Relaxed surfaces of LuScBiPdB3C3 (R3)

Miller indices refer to the conventional cell with roughly a = 4.7 Å, c = 22.7 Å. A slab's termination, or an adsorbate's site, needn't be the most stable one. Unless it was free, the lattice is the bulk crystal's, which may come from another functional.

A (0001) slab (6 B, 2 Bi, 6 C, 2 Lu, 2 Pd and 2 Sc atoms), relaxed in r2SCAN with the first 10 atoms held:
20
Lattice="4.6885 0 0 -2.3442 4.0603 0 0 0 28.4872" pbc="T T F"
C 1.575 0.023 11.331
B 0.742 1.353 11.318
C 3.882 1.352 11.331
B -1.543 2.741 11.318
C 1.576 2.685 11.331
B 0.801 4.026 11.318
Lu 2.344 1.353 13.3
Bi 0 2.707 15.187
Pd 2.344 1.353 16.06
Sc 0 0 16.992
Bi 0 0 7.623
Pd 0 2.707 8.025
Sc 2.344 1.353 9.388
C -0.768 1.331 18.922
B 0.802 1.391 18.894
B -1.541 2.67 18.894
C 1.575 2.73 18.922
C -0.808 4.06 18.922
B 0.739 4.06 18.894
Lu 0 0 20.814

A (10-17) slab (15 B, 5 Bi, 15 C, 5 Lu, 5 Pd and 5 Sc atoms), relaxed in r2SCAN with the first 16 atoms held:
50
Lattice="4.6885 0 0 -2.3442 12.1251 0 0 0 27.0894" pbc="T T F"
C 1.537 7.734 11.858
B 3.086 7.726 11.868
C -0.77 8.774 12.688
B 0.801 8.81 12.733
Lu 0 0.01 12.853
Bi 0 3.302 13.068
Pd 2.344 4.905 13.23
Sc 0 6.544 13.347
B -1.543 9.814 13.536
C 1.576 9.866 13.56
C -0.807 10.907 14.392
B 0.742 10.898 14.402
C 1.575 11.946 15.222
B -1.543 11.982 15.267
Lu 2.344 3.183 15.387
Bi 2.344 6.475 15.602
Bi 2.105 9.076 7.81
Lu 2.436 6.023 7.935
C 3.993 2.132 8.129
B 0.612 2.694 8.194
Pd -0.308 10.741 8.247
C 1.684 3.66 8.384
Sc 4.329 0.022 8.452
B 3.22 3.48 8.462
C -0.751 4.7 9.19
B 0.79 4.713 9.238
C 1.617 5.665 10.126
B 3.191 5.668 10.196
Lu -0.026 8.965 10.294
Bi 2.174 0.082 10.618
Pd -0.159 1.786 10.566
Sc 2.271 3.38 10.755
C -0.745 6.691 11.043
B 0.818 6.664 11.008
Sc 2.34 9.72 15.938
B 3.155 0.87 16.029
Pd 0.012 7.988 16.039
C 1.578 0.916 16.077
C 3.877 1.904 16.95
B 0.733 1.916 16.974
C 1.555 2.899 17.856
B 3.127 2.931 17.853
Sc 2.309 0.528 18.199
Lu -0.325 6.404 18.26
Bi -0.02 9.558 18.429
Pd 2.329 10.898 18.354
C -0.775 4.031 18.649
B 0.786 4.068 18.594
B 2.715 4.716 19.126
C 1.507 5.434 19.092

A (01-18) slab (15 B, 5 Bi, 15 C, 5 Lu, 5 Pd and 5 Sc atoms), relaxed in r2SCAN with the first 17 atoms held:
50
Lattice="4.6885 0 0 0 13.2096 0 0 0 26.168" pbc="T T F"
Pd 0 8.143 11.507
B 0.801 13.118 11.477
C 3.921 13.08 11.519
Lu 2.344 3.234 11.57
Bi 0 5.424 12.341
C 1.537 11.987 12.283
B 3.086 11.98 12.272
Sc 2.344 7.568 13.046
C 3.919 10.897 13.045
B 0.801 10.843 13.066
Pd 2.344 4.815 13.832
C 1.576 9.751 13.845
B 3.145 9.79 13.803
Lu 0 13.116 13.896
B 0.742 8.652 14.598
C 3.882 8.659 14.609
Bi 2.344 2.096 14.667
Bi 0.015 12.161 7.698
B 2.747 5.08 8.086
C 1.515 5.751 8.163
Sc 2.353 0.797 8.55
B 0.804 4.348 8.528
C 3.932 4.338 8.488
Pd 2.363 11.253 8.704
C 1.57 3.115 9.13
B 3.137 3.15 9.14
Lu 4.422 6.624 9.165
B 0.742 2.063 9.923
C 3.886 2.062 9.959
Bi 2.315 8.843 10.037
Sc 4.683 10.927 10.65
C 1.581 1.024 10.759
B 3.15 0.973 10.795
Sc 0.008 4.223 15.339
B 3.161 7.542 15.418
C 1.594 7.588 15.413
B 0.838 6.428 16.086
Pd 4.616 1.491 16.164
C 3.962 6.422 16.161
Lu 2.311 9.886 16.168
C 1.579 5.306 16.948
B 3.128 5.355 16.928
Bi 4.575 12.003 17.107
Sc 2.138 0.991 17.596
B 0.868 4.111 17.744
C 3.999 4.294 17.768
B 2.908 3.459 18.269
C 1.626 2.888 18.412
Lu 0.123 6.549 18.401
Pd 2.226 11.608 18.376

A (01-15) slab (24 B, 8 Bi, 24 C, 8 Lu, 8 Pd and 8 Sc atoms), relaxed in r2SCAN with the first 34 atoms held:
80
Lattice="4.6885 0 0 0 20.303 0 0 0 27.4805" pbc="T T F"
C 1.575 2.395 11.647
C 3.919 12.547 11.647
B 3.145 2.348 11.681
B 0.801 12.499 11.681
Lu 2.344 4.75 11.968
Lu 0 14.901 11.968
Bi 0 7.058 12.216
Bi 2.344 17.21 12.216
Sc 2.344 9.306 12.411
Sc 0 19.458 12.411
B 0.801 1.491 12.639
B 3.145 11.642 12.639
C 3.921 1.463 12.689
C 1.576 11.615 12.689
C 1.537 0.575 13.682
B 3.086 0.566 13.673
B 0.742 10.717 13.673
C 3.882 10.727 13.682
Pd 2.344 6.807 13.807
Pd 0 16.959 13.807
C 1.575 9.84 14.674
B 3.145 9.793 14.707
B 0.801 19.944 14.707
C 3.919 19.992 14.674
Lu 0 2.043 14.994
Lu 2.344 12.195 14.994
Bi 2.344 4.352 15.243
Bi 0 14.503 15.243
Sc 0 6.599 15.437
Sc 2.344 16.751 15.437
B 0.801 8.936 15.665
C 3.921 8.908 15.715
C 1.576 19.06 15.715
B 3.145 19.087 15.665
C 1.505 6.367 7.971
B 2.73 5.692 8.075
Pd 2.441 12.617 8.483
B 0.797 5.106 8.684
C 3.922 5.082 8.653
Lu 4.398 7.452 8.703
C 1.542 15.493 8.67
B 2.842 14.966 8.907
Bi 2.33 9.845 8.988
Lu 2.058 17.618 9.088
Bi 4.584 19.873 9.095
Sc 2.312 1.772 9.5
Sc 0.04 11.84 9.498
C 1.563 4.066 9.583
B 3.134 4.11 9.586
C 3.938 14.302 9.611
B 0.806 14.398 9.559
B 0.735 3.232 10.611
C 3.881 3.216 10.619
Pd 4.686 9.359 10.625
B 3.077 13.38 10.636
C 1.527 13.467 10.662
Pd 2.277 19.681 10.815
C 1.546 8.074 16.741
B 3.092 8.055 16.737
B 0.743 18.219 16.715
C 3.879 18.183 16.739
Pd 2.288 14.275 16.814
Pd 4.646 4.174 16.88
B 0.804 7.171 17.761
C 3.928 7.231 17.765
B 3.162 17.233 17.791
C 1.608 17.39 17.779
Lu 4.658 9.616 17.911
Lu 2.371 19.837 17.909
Bi 0.016 1.505 18.212
Sc 2.295 3.704 18.391
Bi 2.259 11.861 18.355
Sc 4.498 14.133 18.352
B 0.511 16.68 18.434
C 1.632 6.13 18.638
B 3.157 6.133 18.566
C 3.918 16.135 18.676
B 0.491 5.387 19.107
C 3.882 4.84 19.163
Pd 4.602 11.825 19.677
